Relaxed surfaces of SiS2 (Ibam)

Miller indices refer to the conventional cell with roughly a = 5.6 Å, b = 9.4 Å, c = 5.5 Å. A slab's termination, or an adsorbate's site, needn't be the most stable one. Unless it was free, the lattice is the bulk crystal's, which may come from another functional.

A (100) slab (20 S and 10 Si atoms), relaxed in r2SCAN+rVV10:
30
Lattice="5.5243 0 0 0 9.5427 0 0 0 27.1319" pbc="T T F"
S 2.762 1.13 6.784
S 0 8.412 6.784
Si 1.381 0 7.946
Si 4.143 0 7.946
S 0 1.15 9.098
S 2.762 8.392 9.098
S 2.762 3.649 9.632
S 0 5.894 9.632
Si 1.381 4.771 10.805
Si 4.143 4.771 10.805
S 0 3.637 11.97
S 2.762 5.906 11.97
S 2.762 1.125 12.393
S 0 8.418 12.393
Si 1.381 0 13.566
Si 4.143 0 13.566
S 0 1.125 14.739
S 2.762 8.418 14.739
S 2.762 3.637 15.162
S 0 5.906 15.162
Si 1.381 4.771 16.327
Si 4.143 4.771 16.327
S 0 3.649 17.5
S 2.762 5.894 17.5
S 2.762 1.15 18.034
S 0 8.392 18.034
Si 1.381 0 19.185
Si 4.143 0 19.185
S 0 1.13 20.348
S 2.762 8.412 20.348

A (120) slab (24 S and 12 Si atoms), relaxed in r2SCAN+rVV10:
36
Lattice="5.5243 0 0 0 14.6194 0 0 0 25.9945" pbc="T T F"
S 2.762 8.232 6.973
S 0 9.966 8.451
Si 1.382 8.349 8.591
Si 4.142 8.349 8.591
S 0 2.912 8.682
S 0 6.728 8.691
S 2.762 4.714 10.161
S 2.762 8.469 10.213
Si 1.378 3.095 10.295
Si 4.146 3.095 10.295
S 2.762 12.28 10.315
S 2.762 1.476 10.405
S 0 14.13 11.694
S 0 3.28 11.911
Si 1.384 12.523 11.922
Si 4.14 12.523 11.922
S 0 10.915 12.147
S 0 7.173 12.467
S 2.762 12.786 13.527
S 2.762 9.045 13.847
S 2.762 2.06 14.084
Si 1.378 7.437 14.073
Si 4.146 7.437 14.073
S 2.762 5.83 14.301
S 0 3.864 15.589
Si 1.384 2.245 15.7
Si 4.14 2.245 15.7
S 0 7.679 15.679
S 0 0.626 15.834
S 0 11.49 15.782
S 2.762 2.428 17.312
S 2.762 13.232 17.304
Si 1.38 11.61 17.404
Si 4.144 11.61 17.404
S 2.762 9.993 17.544
S 0 11.728 19.021

A (010) slab (12 S and 6 Si atoms), relaxed in r2SCAN+rVV10:
18
Lattice="5.5243 0 0 0 5.5377 0 0 0 25.5234" pbc="T T F"
S 0 1.144 6.808
S 2.762 4.393 6.808
Si 1.381 0 7.958
Si 4.143 0 7.958
S 2.762 1.16 9.098
S 0 4.378 9.098
S 0 1.602 11.631
S 2.762 3.936 11.631
Si 1.381 2.769 12.762
Si 4.143 2.769 12.762
S 2.762 1.602 13.893
S 0 3.936 13.893
S 0 1.16 16.426
S 2.762 4.378 16.426
Si 1.381 0 17.565
Si 4.143 0 17.565
S 2.762 1.144 18.716
S 0 4.393 18.716

A (130) slab (20 S and 10 Si atoms), relaxed in r2SCAN+rVV10:
30
Lattice="5.5243 0 0 2.7621 9.5794 0 0 0 27.8771" pbc="T T F"
S 5.524 4.598 6.927
S 2.762 6.512 8.171
Si 4.143 4.926 8.513
Si 6.905 4.926 8.513
S 2.762 3.327 8.812
S 5.524 9.062 9.569
S 5.524 5.266 10.104
S 5.524 1.554 10.536
Si 1.383 0.031 11.098
Si 4.141 0.031 11.098
S 2.762 8.086 11.658
S 2.762 4.476 12.359
S 2.762 0.588 12.626
S 5.524 6.452 13.646
Si 4.144 4.851 13.939
Si 6.905 4.851 13.939
S 5.524 3.25 14.231
S 2.762 9.114 15.251
S 2.762 5.226 15.518
S 2.762 1.615 16.219
Si 1.379 0.091 16.779
Si 4.145 0.091 16.779
S 5.524 8.147 17.341
S 5.524 4.435 17.773
S 5.524 0.639 18.308
S 2.762 6.374 19.066
Si 1.381 4.775 19.364
Si 4.143 4.775 19.364
S 2.762 3.189 19.707
S 5.524 5.104 20.95
